Relaxed crystal structures

Ba3RhO5 (P4/mmm), relaxed in r2SCAN:
{"group": "P4/mmm", "cell": {"a": 3.993, "c": 9.382}, "sites": [["Rh", "1a", 0, 0, 0], ["Ba", "2h", 0.5, 0.5, 0.2058], ["Ba", "1b", 0, 0, 0.5], ["O", "2f", 0, 0.5, 0], ["O", "2g", 0, 0, 0.2192], ["O", "1d", 0.5, 0.5, 0.5]]}

Ba7Rh2O11 (I4/mmm), relaxed in r2SCAN:
{"group": "I4/mmm", "cell": {"a": 3.987, "c": 43.038}, "sites": [["Rh", "4e", 0, 0, 0.1091], ["Ba", "2a", 0, 0, 0], ["Ba", "4e", 0, 0, 0.4358], ["Ba", "4e", 0, 0, 0.346], ["Ba", "4e", 0, 0, 0.2185], ["O", "2b", 0, 0, 0.5], ["O", "4e", 0, 0, 0.0613], ["O", "8g", 0, 0.5, 0.1092], ["O", "4e", 0, 0, 0.1569], ["O", "4e", 0, 0, 0.2811]]}

Ra7Rh2O11 (I4/mmm), relaxed in r2SCAN:
{"group": "I4/mmm", "cell": {"a": 4.072, "c": 44.45}, "sites": [["Rh", "4e", 0, 0, 0.1088], ["Ra", "2a", 0, 0, 0], ["Ra", "4e", 0, 0, 0.4353], ["Ra", "4e", 0, 0, 0.3468], ["Ra", "4e", 0, 0, 0.2181], ["O", "2b", 0, 0, 0.5], ["O", "4e", 0, 0, 0.0626], ["O", "8g", 0, 0.5, 0.109], ["O", "4e", 0, 0, 0.1548], ["O", "4e", 0, 0, 0.2803]]}

Ra7Rh2O11 (I4/mmm), relaxed in PBEsol:
{"group": "I4/mmm", "cell": {"a": 4.037, "c": 43.8}, "sites": [["Rh", "4e", 0, 0, 0.1088], ["Ra", "2a", 0, 0, 0], ["Ra", "4e", 0, 0, 0.4352], ["Ra", "4e", 0, 0, 0.347], ["Ra", "4e", 0, 0, 0.2179], ["O", "2b", 0, 0, 0.5], ["O", "4e", 0, 0, 0.0623], ["O", "8g", 0, 0.5, 0.109], ["O", "4e", 0, 0, 0.155], ["O", "4e", 0, 0, 0.2802]]}
